Relaxed structures: amorphous SiO2/HfO2 with an oxide layer of 75% P and 25% B

Each slab has the added oxide between SiO2 below and HfO2 above. Learned potentials melted, quenched and relaxed it. DFT then relaxed only its middle, for up to 12 steps.

A slab (B2Hf24O114P6Si24), relaxed in r2SCAN:
170
Lattice="10.5 0 0 0 10.5 0 0 0 30" pbc="T T F"
O 7.79 6.24 5.329
O 10.41 6.859 5.32
O 4.939 6.402 5.381
O 6.233 4.165 5.554
O 9.533 4.225 5.66
O 2.525 7.428 5.704
O 0.733 9.463 5.691
O 2.498 0.951 5.87
Si 6.339 5.727 5.885
Si 9.263 5.832 5.912
O 10.414 1.648 5.976
O 7.831 2.153 5.951
Si 0.988 7.881 6.04
O 5.089 1.95 6.113
Si 1.001 0.464 6.317
Si 6.422 2.822 6.422
Si 9.294 2.764 6.385
Si 3.802 6.824 6.496
Si 3.625 1.691 6.781
O 2.949 3.075 7.268
O 3.467 5.588 7.53
O 6.349 5.993 7.491
O 9.305 6.053 7.536
O 4.55 7.909 7.462
O 0.857 7.606 7.642
O 0.977 0.293 7.923
O 1.061 4.887 7.879
O 3.947 0.714 8.015
O 9.174 3.035 8.009
O 6.599 3.22 8.009
O 7.126 8.416 7.966
Si 2.572 4.368 8.142
Si 5.906 7.375 8.197
Si 0.24 6.236 8.272
O 9.079 9.995 8.655
O 6.504 0.295 8.759
Si 7.905 3.385 8.986
Si 7.565 9.588 8.985
Si 4.974 0.522 9.235
Si 0.113 10.212 9.183
O 7.911 4.883 9.563
O 2.819 4.285 9.744
O 5.731 7.187 9.785
O 10.16 6.233 9.856
O 0.822 8.967 9.974
O 4.485 9.714 10.05
O 10.492 0.854 10.281
O 4.929 1.793 10.259
O 8.257 2.415 10.262
O 2.219 6.755 10.484
O 7.365 9.238 10.532
Si 8.76 5.775 10.616
Si 2.736 5.316 11.002
Si 6.581 7.895 10.988
Si 9.578 1.884 11.082
Si 1.55 8.111 11.147
O 7.863 6.958 11.248
O 0.163 3.061 11.356
Si 4.272 9.423 11.643
O 4.243 5.393 11.664
O 2.802 8.839 11.836
Si 5.129 1.65 11.866
O 6.531 4.715 12.043
O 8.897 4.851 11.969
O 5.464 8.371 12.076
O 6.633 1.379 12.248
O 1.79 4.815 12.194
O 4.293 0.369 12.375
O 0.52 7.761 12.373
O 9.137 1.274 12.505
O 4.647 3.087 12.528
B 7.791 4.289 12.534
Si 0.957 3.527 12.656
P 5.112 4.571 12.659
O 2.023 2.376 13.164
Si 7.792 1.669 13.352
O 7.812 3.325 13.457
O 0.019 3.769 13.957
O 5.06 5.08 14.045
P 0.695 7.989 13.952
O 1.171 9.425 14.158
O 1.781 6.984 14.401
O 7.554 0.98 14.731
P 2.493 2.197 14.658
O 9.883 7.724 14.663
O 3.108 0.855 14.835
O 3.216 3.397 15.142
O 1.089 2.091 15.456
P 10.495 3.291 15.462
O 9.212 2.669 15.827
B 2.223 7.038 15.875
Hf 1.965 10.01 16.027
O 2.815 8.327 16.137
O 5.913 3.089 16.177
Hf 4.712 4.627 16.155
O 3.073 5.911 16.173
O 0.451 4.437 16.272
Hf 7.373 1.9 16.602
O 1.033 6.849 16.757
O 0.199 9.671 16.805
O 5.951 6.025 16.887
O 7.774 7.725 16.884
Hf 9.845 7.938 16.863
O 6.73 0.233 17.429
O 2.834 0.56 17.585
Hf 1.871 5.052 17.723
P 6.688 7.062 17.74
O 3.837 4.179 17.967
O 7.936 2.709 18.333
O 5.699 8.12 18.301
O 1.218 3.349 18.569
O 9.855 7.61 18.804
P 3.331 0.568 19.02
O 7.33 6.373 18.955
Hf 6.082 10.207 19.147
O 4.547 1.521 19.239
O 1.886 6.14 19.303
O 4.02 9.703 19.304
Hf 4.463 3.931 19.901
O 2.16 0.842 19.962
O 4.645 5.851 20.025
O 7.355 0.661 20.208
Hf 7.892 2.52 20.267
Hf 1.126 2.582 20.309
Hf 4.435 7.727 20.35
Hf 0.791 7.363 20.414
Hf 8.415 7.307 20.452
O 9.756 3.093 20.789
O 6.248 3.57 20.753
O 6.244 8.645 20.757
O 2.752 3.607 20.855
O 9.79 6.072 20.904
O 2.615 8.326 20.88
O 9.735 8.752 20.931
O 0.988 2.237 22.515
O 4.486 2.236 22.515
O 7.987 2.237 22.517
O 0.985 7.487 22.517
O 4.488 7.487 22.519
O 7.987 7.487 22.519
O 0.991 4.762 22.709
O 4.487 4.762 22.712
O 7.988 4.76 22.715
O 0.988 10.012 22.711
O 4.49 10.011 22.711
O 7.987 10.011 22.716
Hf 2.738 3.648 23
Hf 6.237 3.648 23
Hf 9.739 3.648 23
Hf 2.738 8.899 23
Hf 6.238 8.898 23.005
Hf 9.738 8.897 23.003
Hf 0.989 0.984 24.098
Hf 4.489 0.983 24.099
Hf 7.988 0.983 24.1
Hf 0.99 6.232 24.099
Hf 4.487 6.233 24.101
Hf 7.989 6.232 24.101
O 2.738 2.276 24.472
O 6.234 2.275 24.471
O 9.739 2.274 24.47
O 2.739 5.085 24.527
O 6.236 5.086 24.525
O 9.741 5.083 24.524
O 2.734 7.526 24.47
O 6.237 7.525 24.476
O 9.738 7.522 24.473
O 2.739 10.336 24.525
O 6.237 10.335 24.53
O 9.739 10.335 24.526

A slab (B2Hf24O114P6Si24), relaxed in r2SCAN:
170
Lattice="10.5 0 0 0 10.5 0 0 0 30" pbc="T T F"
O 7.074 5.351 5.282
O 8.519 3.264 5.353
O 4.987 6.878 5.441
O 9.658 9.838 5.473
O 0.181 1.954 5.621
O 0.359 4.674 5.633
O 10.15 7.222 5.644
O 5.812 2.971 5.72
O 2.232 6.563 5.711
O 7.643 7.976 5.722
O 3.707 4.437 5.756
Si 6.57 6.749 5.932
Si 9.993 3.36 6.044
Si 7.146 3.866 5.95
Si 3.713 6.039 6.104
Si 9.18 8.419 6.149
Si 0.732 6.16 6.213
Si 0.029 0.477 6.272
O 3.584 1.677 6.364
Si 4.358 3.107 6.453
O 1.559 10.446 6.481
Si 2.772 0.63 7.323
O 6.54 6.491 7.52
O 7.267 3.893 7.575
O 9.779 0.637 7.717
O 9.819 3.483 7.655
O 3.912 6.239 7.708
O 0.684 6.24 7.843
O 9.44 8.628 7.768
O 3.672 9.899 7.925
O 4.418 3.445 8.024
Si 8.556 4.02 8.53
Si 5.299 6.483 8.532
O 2.139 1.494 8.551
Si 10.031 6.597 8.842
Si 9.726 9.904 8.793
O 8.817 5.601 8.853
O 5.199 7.991 9.092
Si 4.055 9.119 9.318
Si 4.292 3.97 9.536
O 0.642 9.755 9.545
O 2.652 3.905 9.715
O 5.193 5.335 9.653
Si 1.94 2.418 9.923
O 8.406 3.202 9.879
O 2.735 8.335 9.887
O 8.562 10.013 9.86
O 0.113 7.36 10.039
O 0.377 2.538 10.256
O 4.662 10.194 10.326
Si 1.245 8.525 10.441
O 4.923 3.001 10.646
Si 9.483 2.803 11.08
O 2.694 1.821 11.235
Si 8.423 10.332 11.498
O 8.982 1.365 11.68
O 6.87 10.144 11.777
Si 4.105 2.329 11.895
Si 5.27 10.179 11.856
O 9.643 4.123 11.967
O 1.076 8.46 12.004
O 9.178 9.165 12.302
O 9.763 6.486 12.398
O 4.926 1.117 12.485
O 4.559 8.976 12.612
B 9.306 5.222 12.825
Si 10.197 7.998 12.839
O 3.929 3.439 13.056
O 8.576 5.037 13.898
O 5.575 5.195 13.921
Si 4.122 8.774 14.2
P 4.599 4.11 14.318
O 2.58 8.32 14.263
O 0.017 8.079 14.386
O 4.076 10.313 14.785
O 5.167 7.862 14.928
O 3.302 4.607 15.005
O 5.454 3.171 15.145
Hf 7.194 4.721 15.342
Si 1.382 7.952 15.286
O 1.62 6.33 15.507
O 8.08 2.728 15.604
O 6.288 0.291 15.865
O 10.25 1.403 16.065
O 7.095 6.452 16.113
P 4.779 0.07 16.169
P 2.692 5.477 16.252
P 9.29 2.371 16.595
O 4.327 1.389 16.74
O 1.222 8.712 16.658
O 3.826 6.288 16.808
Hf 5.66 7.548 16.923
Hf 6.387 2.047 16.98
O 9.863 3.764 17.003
O 4.522 9.343 17.041
O 1.96 4.491 17.082
O 6.698 4.064 17.291
O 7.083 8.941 17.711
O 8.414 1.867 17.831
O 9.241 7.798 18.29
Hf 0.36 4.576 18.582
O 1.01 6.62 18.588
Hf 0.615 8.697 18.584
O 5.867 6.55 18.708
P 8.188 8.857 18.722
O 5.961 1.403 18.778
O 2.859 2.5 18.828
O 9.1 10.091 18.937
O 8.936 5.287 19.044
O 1.715 10.498 19.137
Hf 6.956 4.586 19.25
O 4.864 4.095 19.335
O 2.356 4.741 19.631
O 0.141 2.83 19.661
P 3.474 3.627 19.675
O 2.65 8.481 19.686
B 2.657 9.82 19.872
O 5.272 9.186 20.01
O 7.704 8.289 20.092
Hf 8.883 1.502 20.155
O 7.695 3.087 20.235
Hf 5.469 0.574 20.398
Hf 1.698 1.721 20.446
Hf 1.938 6.67 20.477
Hf 9.159 6.754 20.464
Hf 5.566 7.318 20.516
O 0.204 8.089 20.526
O 3.336 0.162 20.79
O 7.142 5.873 20.933
O 3.853 6.303 20.948
O 7.333 0.402 20.99
O 0.074 0.662 21.028
O 0.235 5.52 20.971
O 3.413 2.99 21.076
O 1.929 1.637 22.617
O 5.434 1.634 22.617
O 8.931 1.637 22.62
O 1.928 6.888 22.619
O 5.433 6.884 22.614
O 8.934 6.885 22.614
O 1.932 4.358 22.814
O 5.432 4.357 22.807
O 8.933 4.357 22.816
O 1.931 9.61 22.816
O 5.433 9.606 22.81
O 8.931 9.608 22.811
Hf 0.18 0.224 23.103
Hf 3.682 0.221 23.099
Hf 7.182 0.223 23.101
Hf 0.182 5.473 23.102
Hf 3.682 5.472 23.098
Hf 7.183 5.471 23.097
Hf 1.932 2.885 24.203
Hf 5.432 2.886 24.2
Hf 8.931 2.886 24.206
Hf 1.931 8.136 24.204
Hf 5.432 8.134 24.2
Hf 8.931 8.135 24.2
O 0.181 1.591 24.578
O 3.681 1.589 24.572
O 7.182 1.591 24.576
O 0.182 4.034 24.63
O 3.683 4.031 24.625
O 7.178 4.034 24.627
O 0.179 6.841 24.577
O 3.684 6.838 24.573
O 7.183 6.84 24.57
O 0.179 9.283 24.628
O 3.683 9.28 24.627
O 7.18 9.282 24.627

A slab (B2Hf24O114P6Si24), relaxed in r2SCAN:
170
Lattice="10.5 0 0 0 10.5 0 0 0 30" pbc="T T F"
O 1.726 0.815 5.31
O 8.563 4.352 5.364
O 8.873 7.211 5.443
O 9.904 9.843 5.431
O 4.494 1.259 5.509
O 7.326 1.817 5.634
O 9.898 2.016 5.668
O 2.766 3.223 5.691
O 5.592 3.574 5.915
Si 0.227 0.651 5.972
Si 2.967 1.622 6.002
Si 8.563 2.838 6.049
Si 8.208 5.837 6.02
O 6.58 5.995 5.972
Si 5.797 2.002 6.177
O 1.761 5.754 6.196
Si 9.53 8.482 6.259
Si 2.728 4.519 6.645
Si 5.654 4.928 6.781
O 0.451 7.987 6.813
O 4.114 5.325 6.906
Si 1.43 6.865 7.347
O 8.553 8.902 7.472
O 0.432 0.506 7.588
O 2.876 1.287 7.596
O 8.64 5.703 7.59
O 5.712 1.647 7.748
O 8.455 3.114 7.663
O 2.737 7.598 7.977
O 2.188 3.916 8.06
O 6.353 4.644 8.227
Si 7.969 4.474 8.437
Si 1.719 0.686 8.571
O 0.811 6.047 8.599
O 6.681 10.021 8.89
Si 8.082 9.222 8.97
Si 6.144 1.099 9.198
Si 1.482 4.723 9.225
O 2.133 9.721 9.257
Si 2.842 8.291 9.461
O 1.023 1.405 9.826
O 9.191 10.246 9.772
O 7.939 7.898 9.879
O 4.806 0.558 10.018
O 6.832 2.183 10.047
O 8.181 4.775 9.991
O 4.344 8.508 9.972
O 2.801 4.907 10.142
O 0.395 4.2 10.262
Si 10.028 0.981 10.566
O 2.352 7.335 10.809
Si 4.91 9.725 10.875
O 9.387 2.369 11.124
Si 2.644 5.842 11.408
Si 7.399 7.944 11.387
Si 7.715 4.886 11.504
O 6.205 9.008 11.594
Si 0.019 4.033 11.818
O 7.194 6.418 11.832
O 0.161 0.297 12.033
O 6.403 4.058 12.033
O 4.132 2.491 12.234
O 3.99 5.314 12.222
O 4.007 10.204 12.182
O 9.126 4.702 12.362
O 1.312 5.414 12.404
O 8.601 8.551 12.384
Si 4.869 3.923 12.452
O 0.741 2.942 12.81
Si 3.7 1.076 12.935
Si 0.649 1.351 13.131
O 2.206 1.043 13.54
O 0.193 7.758 13.594
P 9.248 8.272 13.734
O 4.899 3.934 14.144
O 4.635 0.972 14.348
Hf 1.392 6.345 14.447
O 5.703 6.318 14.431
O 10.234 1.206 14.504
O 8.385 7.266 14.47
O 9.236 9.545 14.597
P 4.729 5.253 14.914
B 9.29 0.387 14.992
O 3.284 5.661 14.969
O 0.685 4.526 15.079
O 2.365 8.087 15.248
O 8.742 4.84 15.667
Hf 7.26 6.291 15.763
P 4.407 0.849 15.851
O 8.403 0.739 15.957
O 3.151 10.343 16.029
P 10.175 5.023 16.122
O 0.084 6.547 16.152
O 5.364 4.904 16.336
O 3.94 2.184 16.433
O 5.626 0.309 16.534
P 2.628 8.916 16.467
O 6.8 7.947 16.645
O 1.35 9.088 17.302
O 3.711 8.321 17.399
O 10.326 4.455 17.548
Hf 7.5 0.614 17.63
Hf 4.465 3.666 17.739
O 3.012 4.977 17.775
O 7.811 5.921 17.856
O 8.851 9.326 18.111
O 6.115 2.367 18.279
Hf 7.328 7.939 18.502
O 8.705 1.897 18.589
Hf 10.499 8.303 18.634
O 3.43 0.18 18.915
O 6.297 9.717 18.884
O 2.86 2.657 18.968
O 0.555 6.393 19.029
Hf 1.626 4.674 19.105
Hf 4.457 8.963 19.16
Hf 9.097 5.377 19.263
O 5.641 7.239 19.482
O 5.12 4.46 19.652
P 3.242 1.414 19.808
O 8.843 7.303 19.795
O 10.441 3.923 19.995
Hf 6.231 2.797 20.216
O 0.797 9.079 20.214
Hf 9.336 2.27 20.369
O 4.575 1.662 20.518
O 7.845 4.225 20.556
O 3.472 7.882 20.567
O 2.732 5.002 20.725
Hf 4.479 6.152 20.73
O 10.174 0.588 20.827
O 2.171 1.072 20.82
O 7.533 1.39 20.852
B 0.465 10.063 21.062
O 0.897 2.842 22.425
O 6.147 2.842 22.431
O 0.895 6.343 22.427
O 6.144 6.345 22.432
O 0.894 9.842 22.427
O 6.143 9.843 22.432
O 3.425 2.843 22.625
O 8.674 2.844 22.629
O 3.423 6.343 22.626
O 8.672 6.346 22.63
O 3.422 9.843 22.626
O 8.671 9.844 22.629
Hf 2.311 1.093 22.91
Hf 7.561 1.094 22.917
Hf 2.312 4.591 22.91
Hf 7.562 4.594 22.916
Hf 2.31 8.093 22.91
Hf 7.559 8.094 22.919
Hf 4.897 2.842 24.016
Hf 10.149 2.843 24.013
Hf 4.895 6.342 24.016
Hf 10.148 6.343 24.013
Hf 4.894 9.842 24.017
Hf 10.148 9.843 24.013
O 0.943 1.094 24.381
O 3.75 1.094 24.439
O 6.191 1.093 24.389
O 9.002 1.094 24.442
O 0.943 4.591 24.381
O 3.751 4.593 24.44
O 6.192 4.592 24.386
O 9.004 4.596 24.441
O 0.943 8.094 24.384
O 3.75 8.093 24.438
O 6.191 8.093 24.391
O 9.003 8.095 24.442

A slab (B2Hf24O114P6Si24), relaxed in r2SCAN:
170
Lattice="10.5 0 0 0 10.5 0 0 0 30" pbc="T T F"
O 9.453 1.031 5.41
O 2.692 1.472 5.423
O 0.976 9.902 5.402
O 3.265 4.152 5.645
O 9.105 8.671 5.609
O 3.424 9.337 5.595
O 4.354 6.725 5.668
O 8.498 3.562 5.792
Si 9.963 10.041 5.922
O 0.69 3.065 6.041
Si 2.359 10.477 6.017
O 5.934 4.643 6.08
O 8.193 6.123 6.136
Si 9.647 2.476 6.205
Si 2.338 2.895 6.173
Si 4.397 5.188 6.283
Si 4.208 8.184 6.415
Si 7.524 4.675 6.52
Si 8.807 7.499 6.742
O 5.645 8.907 6.694
O 9.979 10.101 7.544
O 2.252 0.192 7.649
O 10.143 7.243 7.605
O 2.799 2.696 7.729
O 9.347 2.107 7.768
O 3.351 7.867 7.769
O 7.769 8.031 7.849
O 7.481 0.161 7.896
O 3.961 5.355 7.852
Si 6.704 9.219 7.879
O 7.533 4.379 8.107
Si 9.003 0.622 8.325
Si 2.952 1.328 8.594
Si 3.072 6.487 8.604
O 1.5 6.109 8.737
O 4.458 0.77 8.858
Si 0.152 6.925 9.111
O 5.895 9.116 9.283
Si 7.168 3.788 9.538
O 6.571 2.287 9.709
O 9.182 0.623 9.918
O 9.794 5.895 10.047
Si 4.813 10.11 9.955
O 2.378 1.71 10.06
O 0.835 3.784 10.091
O 3.771 6.712 10.051
O 0.301 8.224 10.07
O 6.026 4.74 10.171
O 8.576 3.688 10.325
O 3.51 9.287 10.451
Si 9.953 4.414 10.655
Si 2.159 3.139 10.784
O 3.45 4.108 10.816
O 5.471 0.365 11.214
Si 6.236 1.771 11.243
Si 3.482 7.831 11.189
Si 4.982 4.356 11.362
Si 8.902 0.713 11.505
Si 0.653 8.261 11.69
O 2.037 7.407 11.791
O 7.645 1.585 11.981
O 5.391 2.915 11.984
O 8.595 9.716 11.985
O 10.156 1.574 12.128
O 1.042 9.773 12.133
O 10.074 4.119 12.302
O 4.645 7.924 12.301
O 1.723 2.902 12.351
O 5.254 5.471 12.475
O 9.907 7.646 12.564
O 7.226 7.463 12.719
P 0.255 2.809 12.85
Si 5.703 6.932 13.017
Si 8.523 8.422 12.961
B 1.709 9.88 13.368
O 2.386 0.549 13.644
O 1.675 8.854 14.21
O 0.174 2.683 14.313
O 8.475 9.082 14.457
O 5.552 6.858 14.614
B 2.465 1.031 14.935
O 3.178 2.098 15.28
O 3.969 5.139 15.607
O 3.434 7.573 15.656
P 4.53 6.545 15.782
O 1.575 0.429 15.886
P 8.707 8.866 16.011
O 6.314 1.011 16.113
O 8.7 2 16.057
Hf 1.807 8.667 16.237
O 10.2 8.83 16.206
Hf 0.21 1.909 16.35
O 7.847 7.714 16.422
Hf 3.502 3.457 16.738
P 7.611 1.147 16.753
O 1.198 3.51 16.756
O 8.367 10.198 16.787
O 5.358 6.687 17.042
O 1.035 6.87 17.012
O 5.327 3.288 17.318
O 2.828 9.049 17.878
O 7.638 1.649 18.277
O 10.415 1.803 18.309
O 2.773 2.082 18.33
Hf 6.954 6.838 18.333
P 0.287 6.875 18.317
O 2.897 4.673 18.381
O 9.269 7.254 18.411
O 7.905 4.989 18.461
O 6.773 8.951 18.478
O 0.291 5.411 18.845
Hf 1.204 3.446 18.854
Hf 6.39 3.626 18.911
O 5.144 0.426 19.239
O 0.808 8.028 19.219
O 5.559 5.518 19.338
P 5.969 9.665 19.572
Hf 2.895 8.597 19.785
Hf 3.602 1.555 20.046
Hf 9.05 1.62 19.954
O 4.939 8.605 20.003
Hf 3.776 5.004 20.131
O 4.878 3.155 20.181
O 10.152 3.357 20.248
Hf 9.093 5.142 20.227
O 9.734 10.315 20.222
Hf 9.328 8.345 20.314
O 7.628 6.94 20.36
O 7.638 3.226 20.532
O 2.715 6.698 20.486
O 2.426 10.38 20.544
O 2.332 3.294 20.582
O 7.057 10.118 20.578
O 10.113 6.683 20.986
O 3.417 1.518 22.231
O 8.668 1.518 22.233
O 3.417 5.012 22.229
O 8.666 5.014 22.234
O 3.415 8.517 22.226
O 8.664 8.516 22.232
O 0.889 1.521 22.427
O 6.139 1.513 22.421
O 0.887 5.016 22.425
O 6.138 5.01 22.426
O 0.887 8.517 22.427
O 6.137 8.512 22.423
Hf 2.006 3.269 22.715
Hf 7.256 3.262 22.714
Hf 2.001 6.766 22.71
Hf 7.252 6.762 22.714
Hf 2.003 10.268 22.713
Hf 7.254 10.264 22.713
Hf 4.671 1.512 23.814
Hf 9.92 1.517 23.818
Hf 4.668 5.01 23.815
Hf 9.919 5.015 23.818
Hf 4.666 8.511 23.812
Hf 9.916 8.515 23.817
O 0.568 3.268 24.244
O 3.376 3.266 24.19
O 5.818 3.259 24.239
O 8.625 3.266 24.191
O 0.564 6.765 24.239
O 3.372 6.767 24.182
O 5.813 6.76 24.238
O 8.621 6.769 24.189
O 0.564 10.267 24.238
O 3.373 10.263 24.186
O 5.815 10.262 24.236
O 8.622 10.266 24.189

A slab (B2Hf24O114P6Si24), relaxed in r2SCAN:
170
Lattice="10.5 0 0 0 10.5 0 0 0 30" pbc="T T F"
O 9.097 1.572 5.229
O 8.231 4.339 5.317
O 7.171 6.848 5.319
O 8.261 9.441 5.374
O 0.413 10.182 5.618
Si 9.341 0.075 5.88
Si 8.939 3.014 6.02
O 5.529 4.785 5.989
Si 7.1 5.345 5.999
Si 7.196 8.347 6.006
O 5.653 8.899 6.024
O 3.192 10.084 5.97
O 5.599 0.946 6.203
O 2.897 3.779 6.442
O 10.487 3.394 6.531
Si 4.717 10.113 6.59
Si 1.708 10.411 6.601
O 1.726 1.472 7.04
O 7.702 2.66 7.044
Si 4.393 4.19 7.047
Si 1.526 3.075 7.105
Si 6.295 1.896 7.341
O 9.164 0.213 7.497
O 7.702 8.119 7.536
O 7.541 5.536 7.559
O 5.116 2.912 7.743
O 1.435 9.415 7.858
O 4.487 10.1 8.199
O 4.138 5.215 8.28
O 6.744 0.899 8.533
Si 7.386 6.855 8.502
O 1.603 3.578 8.639
Si 8.28 0.438 8.818
O 5.848 6.997 9.001
Si 1.608 9.473 9.488
O 9.056 1.579 9.633
Si 4.831 5.873 9.582
O 8.371 6.665 9.769
O 8.112 9.632 9.762
Si 4.362 10.193 9.78
O 1.307 0.493 9.999
O 3.114 9.175 10.042
O 3.849 1.213 10.086
Si 1.097 3.894 10.137
O 9.987 3.865 10.321
O 5.665 4.737 10.334
O 0.649 8.453 10.299
O 1.597 5.305 10.676
O 3.843 6.489 10.695
O 5.622 9.826 10.692
Si 2.42 1.337 10.836
Si 8.953 2.708 10.764
O 7.418 3.112 10.98
O 1.84 2.805 11.069
Si 7.152 9.503 11.069
Si 8.25 6.797 11.395
Si 6.514 4.293 11.623
Si 2.69 5.934 11.703
O 7.235 8.025 11.681
Si 0.583 8.001 11.863
O 7.572 5.476 12.044
O 9.702 7.17 12.034
O 7.755 0.024 12.148
O 9.379 2.129 12.216
O 2.685 0.734 12.304
O 1.878 7.181 12.352
O 5.546 3.773 12.798
O 3.232 4.94 12.847
O 0.646 9.393 12.775
Si 8.528 1.063 13.071
B 2.61 1.373 13.497
Si 4.18 3.913 13.741
O 3.35 2.45 13.827
O 9.705 0.452 13.998
O 7.362 1.586 14.073
P 0.516 10.152 14.13
O 1.686 0.694 14.368
O 4.588 4.413 15.19
O 0.339 9.239 15.28
P 7.502 1.752 15.642
O 8.712 2.794 15.617
O 9.941 4.882 15.961
O 1.862 3.268 16.121
O 7.964 0.461 16.23
O 6.288 2.394 16.211
O 6.017 6.621 16.384
P 8.911 3.987 16.635
O 7.903 8.393 16.642
O 1.994 6.517 16.651
O 7.615 4.697 16.812
O 0.018 0.983 17.03
Hf 5.583 4.463 17.014
O 3.059 8.702 17.072
Hf 9.558 9.761 17.08
Hf 1.022 4.786 17.208
P 6.67 7.698 17.204
O 4.132 0.428 17.284
Hf 2.551 1.96 17.325
O 5.512 8.866 17.327
P 1.926 7.699 17.63
O 0.605 8.458 17.661
O 4.192 2.99 17.751
P 4.203 9.499 17.829
O 9.528 3.409 17.914
O 5.052 5.522 18.603
O 0.245 5.876 18.603
O 6.985 7.299 18.629
O 1.721 0.56 18.721
O 1.516 3.22 18.672
O 6.533 0.304 18.872
O 6.558 3.374 18.851
Hf 10.401 1.622 18.972
O 2.347 7.328 19.034
O 9.269 10.34 18.991
Hf 5.34 1.817 19.137
O 3.981 9.506 19.327
B 5.047 5.158 19.906
Hf 0.626 6.926 20.222
O 9.386 7.881 20.243
O 3.656 1.728 20.279
O 8.909 1.979 20.308
Hf 7.689 0.067 20.401
O 3.96 4.532 20.396
Hf 7.747 3.595 20.492
O 8.741 5.236 20.529
Hf 7.701 7.013 20.48
Hf 2.426 10.468 20.482
Hf 2.367 3.476 20.579
O 6.149 5.329 20.794
O 1.11 1.683 20.909
O 6.408 1.762 20.97
O 1.183 5.116 21.009
O 6.761 8.829 20.98
O 1.293 8.868 20.951
O 2.374 0.002 22.616
O 7.626 0.009 22.622
O 2.376 3.506 22.617
O 7.626 3.5 22.622
O 2.375 7.004 22.621
O 7.625 7.004 22.621
O 5.098 0.005 22.811
O 10.347 0.003 22.811
O 5.098 3.503 22.815
O 10.348 3.505 22.813
O 5.099 7.003 22.816
O 10.347 7.004 22.815
Hf 0.962 1.754 23.097
Hf 6.215 1.754 23.108
Hf 0.963 5.255 23.103
Hf 6.212 5.253 23.105
Hf 0.963 8.754 23.101
Hf 6.213 8.755 23.103
Hf 3.626 0.002 24.201
Hf 8.878 0.004 24.206
Hf 3.626 3.502 24.203
Hf 8.878 3.503 24.206
Hf 3.627 7.002 24.205
Hf 8.877 7.003 24.205
O 2.332 1.755 24.571
O 4.773 1.751 24.63
O 7.583 1.757 24.585
O 10.026 1.753 24.626
O 2.332 5.254 24.578
O 4.774 5.252 24.629
O 7.583 5.255 24.578
O 10.024 5.254 24.629
O 2.332 8.758 24.576
O 4.773 8.753 24.627
O 7.583 8.757 24.576
O 10.024 8.754 24.629
